Relaxed structures: amorphous Al35Mg29Ta24Si12 oxide

A learned potential made each cell by melting and quenching, and set its density. DFT then relaxed only the atoms.

A cell of the glass (Al11Mg9O51Si4Ta7), relaxed in r2SCAN:
82
Lattice="10.1191 0 0 0 10.1191 0 0 0 10.1191" pbc="T T T"
Al 3.076 3.041 0.01
Al 3.495 6.18 0.035
O 4.253 1.758 0.184
O 9.077 3.111 0.402
O 0.036 5.76 0.365
Al 9.616 9.738 0.54
O 0.942 8.603 0.643
O 3.307 4.626 0.734
O 1.848 2.645 1.204
Si 6.67 9.284 1.235
Ta 8.622 4.836 1.262
O 3.428 7.392 1.282
O 8.238 9.049 1.475
Al 0.184 2.434 1.56
O 6.034 0.502 1.816
O 9.853 0.824 1.825
Al 4.492 1.277 1.86
O 3.235 0.043 2.161
O 6.15 8.02 2.155
Ta 2.168 8.672 2.151
O 7.04 4.186 2.304
Mg 2.768 3.937 2.494
O 8.794 6.381 2.485
O 9.785 3.776 2.617
O 4.493 2.777 2.815
Mg 4.61 7.103 2.879
O 3.974 5.278 3.338
Ta 7.685 7.469 3.449
O 0.791 8.958 3.353
Ta 5.617 4.237 3.502
Mg 9.592 0.277 3.668
O 6.195 6.233 3.84
O 2.9 7.576 3.786
O 1.822 4.452 4.13
O 8.117 9.206 4.13
O 0.716 1.933 4.154
Al 0.247 3.665 4.272
Ta 2.687 5.96 5.016
O 6.046 3.568 5.128
O 2.732 0.223 5.175
O 0.855 6.712 5.245
O 8.132 6.84 5.228
Mg 1.493 8.595 5.155
O 7.321 1.328 5.34
Si 1.443 1.142 5.395
O 9.417 4.299 5.522
O 5.755 8.747 5.456
Al 7.204 9.716 5.564
O 0.259 0.069 5.762
O 4.404 5.773 5.838
Al 9.523 5.971 5.922
Mg 6.105 6.826 5.91
Mg 4.219 9.656 6.23
O 2.926 7.771 6.378
O 1.725 2.246 6.506
Ta 6.579 2.425 6.696
O 2.188 4.877 6.713
O 5.285 1.188 7.23
O 7.861 9.427 7.161
Si 1.719 3.524 7.472
Mg 4.126 4.772 7.497
O 6.03 4.119 7.648
Mg 9.704 9.878 7.57
O 9.692 6.247 7.681
O 6.821 6.922 7.773
O 7.989 2.288 7.87
Si 2.586 8.159 7.905
O 1.036 8.629 7.954
O 3.683 9.262 8.254
O 3.042 3.327 8.417
O 0.419 3.505 8.36
Al 7.359 8.407 8.465
Al 6.386 5.504 8.685
Al 9.328 2.422 8.93
Mg 4.882 0.437 9.034
O 4.738 5.928 9.015
O 2.306 6.863 8.957
Ta 0.243 7.066 9.155
O 9.759 0.755 9.26
O 8.934 8.325 9.317
O 6.328 9.216 9.721
O 7.466 5.342 10.028

A cell of the glass (Al10Mg9O50Si3Ta8), relaxed in r2SCAN:
80
Lattice="10.0429 0 0 0 10.0429 0 0 0 10.0429" pbc="T T T"
O 8.043 5.272 0.087
O 3.307 2.879 0.203
O 4.826 6.718 0.218
O 9.07 2.972 0.257
O 2.232 7.803 0.401
O 1.13 1.422 0.704
Al 6.372 5.896 0.695
O 7.463 7.568 0.929
Al 4.976 3.062 0.969
O 10.035 6.343 1.006
Ta 4.034 8.293 1.033
Al 9.472 4.562 1.215
O 7.186 0.142 1.548
Al 2.346 2.955 1.707
O 1.043 4.074 1.931
O 3.267 9.839 1.88
Al 1.638 0.414 2.098
O 6.529 2.932 2.126
Si 7.075 8.634 2.097
Ta 1.172 7.207 2.259
O 6.217 5.601 2.426
O 3.95 3.401 2.521
O 5.463 8.343 2.458
O 0.735 9.01 2.515
O 3.013 6.836 2.634
O 8.76 4.365 2.859
Ta 7.31 1.427 2.956
O 1.981 1.821 3.142
O 9.134 1.328 3.402
Mg 3.927 5.224 3.426
O 7.842 8.653 3.484
Mg 0.233 3.052 3.66
Ta 7.064 4.569 3.755
O 0.35 6.673 3.839
O 5.907 0.762 4.041
Mg 3.942 1.76 4.138
Mg 5.181 9.007 4.368
O 7.319 2.842 4.615
Mg 9.143 9.535 4.646
O 5.377 4.834 4.685
O 3.554 9.956 5.095
O 7.871 5.687 5.212
Al 9.475 6.555 5.316
O 2.924 4.761 5.423
O 0.426 3.442 5.689
O 4.941 2.511 5.827
O 5.754 8.026 5.906
O 8.306 0.742 6.037
O 8.674 7.933 6.039
O 0.705 9.835 5.974
Al 4.566 4.247 6.193
Ta 6.733 1.808 6.334
O 0.505 5.939 6.523
Mg 0.001 1.729 6.606
Ta 6.834 6.801 6.636
Ta 2.484 10.038 6.615
Ta 1.639 4.503 6.798
O 2.063 1.827 6.88
O 5.506 5.494 7.18
O 7.337 3.036 7.497
Mg 9.249 9.197 7.529
O 6.097 0.491 7.63
O 3.544 3.833 7.673
O 2.428 8.534 7.708
O 7.441 7.211 8.336
O 3.659 0.878 8.373
O 2.225 5.804 8.378
O 9.685 0.975 8.484
Al 2.838 2.461 8.537
O 1.109 3.14 8.704
Al 1.609 7.402 8.779
Mg 4.188 5.351 8.866
O 9.938 7.841 8.852
Si 5.17 0.62 8.956
Mg 7.267 3.397 9.427
Si 0.164 2.056 9.565
Al 8.675 6.961 9.731
O 4.997 9.288 9.804
O 5.727 1.829 9.872
O 5.619 4.395 10.036

A cell of the glass (Al11Mg9O51Si4Ta7), relaxed in r2SCAN:
82
Lattice="10.1191 0 0 0 10.1191 0 0 0 10.1191" pbc="T T T"
O 9.628 0.661 0.081
O 0.121 7.85 0.098
O 9.352 4.033 0.221
O 6.57 4.156 0.272
O 2.386 0.003 0.378
O 2.107 3.207 0.48
Si 8.017 4.928 0.626
Al 4.06 7.379 0.768
Al 5.138 5.011 1.044
Mg 0.5 9.505 1.109
O 7.031 9.68 1.197
O 2.474 6.968 1.591
Mg 5.4 2.042 1.758
O 5.292 6.562 1.788
O 4.391 3.726 1.902
O 4.186 8.94 1.934
Si 3.03 10.063 1.856
O 8.049 5.256 2.15
O 3.611 1.412 2.212
Al 2.712 3.065 2.19
O 1.737 9.658 2.788
Al 7.48 10.094 2.857
O 9.225 0.104 3.051
O 1.357 2.195 3.098
O 2.056 4.586 3.148
O 6.514 1.417 3.195
Mg 5.144 7.836 3.224
Ta 1.973 6.453 3.3
O 0.211 6.919 3.637
O 6.889 8.657 3.745
Mg 8.291 5.275 4.012
Ta 0.612 0.67 4.069
O 3.599 7.085 4.201
Mg 0.942 3.53 4.48
Al 6.117 2.079 4.811
O 7.333 3.639 4.829
O 9.805 2.026 5.125
O 7.08 6.408 5.142
O 4.817 3.357 5.303
Si 6.949 8.017 5.264
O 9.656 4.641 5.368
O 0.741 9.35 5.351
O 4.768 0.985 5.481
O 2.144 1.175 5.498
Mg 10.093 7.599 5.541
O 1.711 6.375 5.738
O 7.395 1.365 5.833
O 5.511 8.367 5.888
Mg 5.964 4.88 6.015
Al 3.371 7.037 5.97
O 2.087 3.721 6.121
O 8.179 8.713 6.078
Ta 3.462 2.411 6.307
Ta 8.516 3.042 6.289
O 3.164 8.662 6.624
Al 0.772 5.145 6.726
Al 4.643 9.765 6.654
Al 1.885 9.893 6.68
O 4.299 5.843 6.897
Al 7.712 0.074 7.032
O 7.044 3.698 7.388
O 9.869 6.675 7.384
O 3.365 0.79 7.589
O 9.836 3.862 7.649
O 6.045 0.129 7.734
O 8.826 1.32 7.749
O 0.629 9.644 7.953
O 4.048 3.288 8.13
Al 3.614 5.056 8.311
O 1.801 5.071 8.412
O 1.146 1.966 8.606
Si 10.077 0.797 8.703
O 7.87 9.007 8.713
Mg 5.978 2.955 8.82
Ta 9.113 7.534 8.886
Ta 0.775 3.705 9.333
Mg 3.077 1.507 9.426
O 4.895 8.407 9.625
O 8.065 6.193 9.675
Ta 6.174 9.699 9.676
O 4.157 5.723 9.833
O 5.383 1.362 9.967

A cell of the glass (Al11Mg9O51Si4Ta7), relaxed in r2SCAN:
82
Lattice="10.1191 0 0 0 10.1191 0 0 0 10.1191" pbc="T T T"
O 5.432 1.287 0.353
O 0.758 6.712 0.526
O 6.547 7.255 0.547
O 2.422 2.314 0.692
Mg 8.978 2.283 0.786
O 8.447 5.231 0.811
Al 6.724 5.556 0.766
O 0.208 0.826 0.926
Si 7.395 8.566 0.907
O 2.775 9.731 0.937
O 0.361 3.617 1.123
O 3.47 6.868 1.079
Mg 4.575 8.473 1.294
Mg 4.068 4.945 1.404
O 6.359 9.425 1.826
Al 6.243 1.094 1.92
O 8.702 8.248 1.858
Al 0.175 7.509 2.078
O 7.992 1.528 2.32
O 5.901 5.263 2.282
Ta 1.782 2.792 2.468
Mg 9.439 4.718 2.54
Mg 9.381 10.108 2.52
O 0.882 8.92 2.739
Al 2.429 9.698 2.716
O 2.964 4.096 2.825
O 5.29 1.803 3.13
O 2.187 1.197 3.303
O 0.185 6.3 3.322
O 3.73 8.78 3.32
O 0.162 3.124 3.589
O 7.837 4.036 3.573
Ta 6.263 5.389 4.21
O 9.357 0.636 4.439
Ta 8.584 2.576 4.454
O 5.218 6.846 4.46
Al 5.308 2.303 4.736
Al 3.827 7.839 4.793
O 2.666 6.459 4.915
Al 0.961 6.712 4.883
O 5.11 4.085 4.989
O 7.594 6.032 5.274
O 6.972 2.023 5.399
O 0.855 8.379 5.582
O 4.054 1.721 5.799
Mg 3.532 5.02 5.897
Ta 9.994 10.008 6.046
O 9.159 3.293 6.141
O 0.191 5.82 6.169
O 2.004 3.662 6.448
O 3.841 8.465 6.417
O 1.584 0.624 6.501
Mg 8.653 6.743 6.66
Al 0.375 4.259 6.876
O 8.775 8.703 6.851
Ta 2.871 2.043 7.146
O 8.966 0.999 7.197
Mg 2.126 8.664 7.262
O 4.653 5.691 7.479
Ta 7.464 2.138 7.632
O 6.553 3.849 7.556
O 6.043 0.955 7.963
Mg 4.494 7.587 8.026
O 4.058 3.238 8.128
Si 5.202 4.401 8.287
O 3.437 0.688 8.611
O 1.338 2.166 8.648
O 8.912 6.948 8.649
Al 9.098 8.718 8.606
O 0.259 4.539 8.663
O 2.565 7.331 8.695
O 0.676 9.409 8.714
Si 5.037 0.433 9.173
O 8.083 2.489 9.275
O 5.025 8.958 9.373
Al 9.581 5.753 9.682
Al 1.443 3.584 9.757
O 8.017 9.383 9.777
Ta 1.649 0.585 9.885
O 5.524 4.754 9.857
O 2.577 4.911 9.985
Si 2.376 6.536 10.067

A cell of the glass (Al11Mg9O51Si4Ta7), relaxed in r2SCAN:
82
Lattice="10.1191 0 0 0 10.1191 0 0 0 10.1191" pbc="T T T"
Al 8.398 1.699 0.093
O 0.213 1.852 0.117
O 10.02 4.689 0.066
Ta 1.469 3.411 0.24
Si 3.859 0.188 0.492
Ta 8.101 4.736 0.481
O 4.668 8.836 0.553
O 4.773 1.46 0.767
O 0.888 7.168 1.038
Mg 2.693 7.91 1.136
O 7.567 0.539 1.165
O 8.037 3.049 1.317
O 8.48 6.442 1.296
O 2.561 9.95 1.375
O 2.117 3.694 1.892
O 6.446 5.011 1.89
Mg 6.337 1.871 2.041
Mg 5.28 6.68 2.081
Al 7.299 9.481 2.435
Ta 9.797 7.216 2.456
O 3.387 6.794 2.676
O 6.151 8.196 2.882
O 8.83 8.756 2.872
Mg 1.969 0.036 3.213
Mg 2.977 4.794 3.33
O 10.102 5.621 3.354
O 6.308 0.442 3.516
Si 6.365 4.565 3.47
O 1.248 8.251 3.527
O 6.586 3.008 3.703
O 4.883 4.931 3.998
O 3.631 9.425 4.004
O 7.399 5.538 4.306
Al 5.41 9.126 4.28
Ta 2.813 7.677 4.519
O 1.207 1.009 4.675
O 2.889 3.359 4.852
O 2.126 5.871 4.892
Al 0.472 5.303 4.985
Mg 6.505 1.655 5.09
O 4.737 7.536 5.114
O 0.298 3.698 5.61
Ta 1.695 2.295 5.827
Mg 4.387 4.171 5.787
Si 7.883 5.754 5.819
O 9.409 6.334 5.843
O 6.117 9.73 5.919
O 8.05 1.415 6.302
O 2.274 8.14 6.355
O 7.748 4.363 6.635
O 6.917 6.735 6.725
Al 5.151 7.062 6.705
O 3.26 1.738 6.914
O 5.567 2.916 6.855
Mg 9.066 2.969 6.999
Mg 0.225 8.098 7.005
O 4.395 5.563 7.244
O 8.458 8.62 7.195
Ta 7.371 0.037 7.35
O 0.641 2.171 7.548
Al 6.636 3.959 8.047
O 4.603 8.182 7.976
Al 2.698 8.833 8.056
O 1.075 9.579 8.054
Al 8.017 7.168 8.32
O 5.958 0.822 8.438
Ta 4.429 1.973 8.378
O 9.767 6.86 8.518
Al 0.341 0.866 8.677
O 8.709 0.597 8.792
O 3.475 0.17 8.997
O 7.902 3.087 8.99
Al 4.002 5.273 8.977
O 7.297 5.507 9.009
O 5.054 3.795 9.076
O 2.388 7.563 9.232
O 6.857 8.171 9.22
O 2.812 2.553 9.43
O 2.256 5.047 9.392
Al 1.009 6.426 9.53
Si 5.292 7.937 9.459
O 4.852 6.458 10.03

A cell of the glass (Al10Mg9O50Si3Ta8), relaxed in r2SCAN:
80
Lattice="10.0429 0 0 0 10.0429 0 0 0 10.0429" pbc="T T T"
O 9.387 9.229 0.025
O 6.01 0.782 0.13
Al 2.66 9.92 0.202
O 5.824 3.526 0.289
O 4.166 8.942 0.482
Al 7.565 9.756 0.636
Si 0.007 0.529 0.72
O 3.632 5.944 0.756
O 1.13 4.436 0.946
Mg 5.654 5.49 0.929
Ta 4.866 2.088 1.038
O 1.388 0.051 1.516
O 8.73 0.836 1.62
O 3.374 3.333 1.596
O 9.127 6.13 1.583
Ta 2.689 5.102 2.072
O 5.466 7.031 2.227
O 6.722 9.42 2.23
O 3.962 0.618 2.365
Ta 4.843 8.795 2.383
O 6.302 4.612 2.683
O 5.711 2.08 2.816
O 1.336 6.19 3.08
O 3.218 8.287 3.257
Mg 2.272 10.018 3.264
Mg 7.766 0.653 3.439
Ta 9.466 6.463 3.54
O 3.801 5.346 3.578
O 8.084 2.572 3.842
O 7.533 6.871 3.832
Al 6.495 3.279 3.929
Ta 5.901 6.004 3.939
Al 4.699 1.196 4.112
O 5.27 9.568 4.42
O 0.886 2.747 4.522
O 2.978 1.26 4.644
O 9.308 4.997 4.587
O 9.667 8.039 4.569
Mg 2.749 6.811 4.709
Al 9.304 3.263 4.849
O 6.199 4.6 5.183
O 5.66 2.163 5.277
O 4.857 6.985 5.306
O 7.96 0.154 5.481
Si 1.996 2.21 5.55
Al 8.661 8.611 6.025
O 3.115 8.843 6.059
O 2.941 3.421 6.154
O 1.882 5.893 6.219
Ta 4.925 8.635 6.264
O 8.737 2.75 6.428
Mg 4.938 3.81 6.552
O 1.318 1.427 6.78
Ta 7.26 1.497 6.838
O 7.207 7.827 6.787
Si 2.33 4.685 7.148
Mg 1.634 9.604 7.075
O 9.954 8.712 7.207
O 5.656 0.161 7.37
O 6.348 3.075 7.69
O 3.72 5.028 7.926
Mg 9.885 2.419 8.046
O 4.653 8.02 8.111
O 1.272 3.968 8.201
O 8.156 1.051 8.318
Al 7.242 7.2 8.467
O 8.925 6.845 8.889
Al 0.226 8.134 8.863
Al 6.936 4.044 9.011
Mg 3.276 6.742 8.956
O 1.854 9.1 8.952
O 6.469 5.747 9.127
Al 5.388 9.416 9.073
O 8.693 4.055 9.31
O 1.224 6.658 9.415
O 6.845 8.54 9.569
O 0.533 1.684 9.783
O 3.415 1.448 9.865
Mg 2.021 2.979 9.888
Ta 9.834 5.455 10.002
